Relaxed crystal structures

Cs2Hg3I8 (Cm), relaxed in r2SCAN:
{"group": "Cm", "cell": {"a": 7.514, "b": 22.354, "c": 7.912, "beta": 109.3}, "sites": [["Cs", "4b", 0, 0.134, 0], ["Hg", "2a", 0.1934, 0, 0.5264], ["Hg", "4b", 0.3542, 0.1918, 0.626], ["I", "2a", 0.2844, 0, 0.8883], ["I", "2a", 0.8618, 0, 0.2514], ["I", "4b", 0, 0.3087, 0.9928], ["I", "4b", 0.4445, 0.3053, 0.4925], ["I", "4b", 0.4402, 0.0951, 0.4418]]}

Li2AgF5 (C2/c), relaxed in r2SCAN:
{"group": "C2/c", "cell": {"a": 9.92, "b": 5.274, "c": 7.793, "beta": 113.18}, "sites": [["Li", "8f", 0.1247, 0.4911, 0.2143], ["Ag", "4a", 0, 0, 0], ["F", "4e", 0, 0.7248, 0.25], ["F", "8f", 0.0861, 0.313, 0.4575], ["F", "8f", 0.187, 0.1495, 0.1623]]}

Li2AgF5 (C2/m), relaxed in r2SCAN:
{"group": "C2/m", "cell": {"a": 5.465, "b": 5.352, "c": 7.421, "beta": 85.38}, "sites": [["Ag", "2a", 0, 0, 0], ["Li", "4i", 0.3773, 0, 0.2933], ["F", "8j", 0.1144, 0.2427, 0.1685], ["F", "2d", 0, 0.5, 0.5]]}
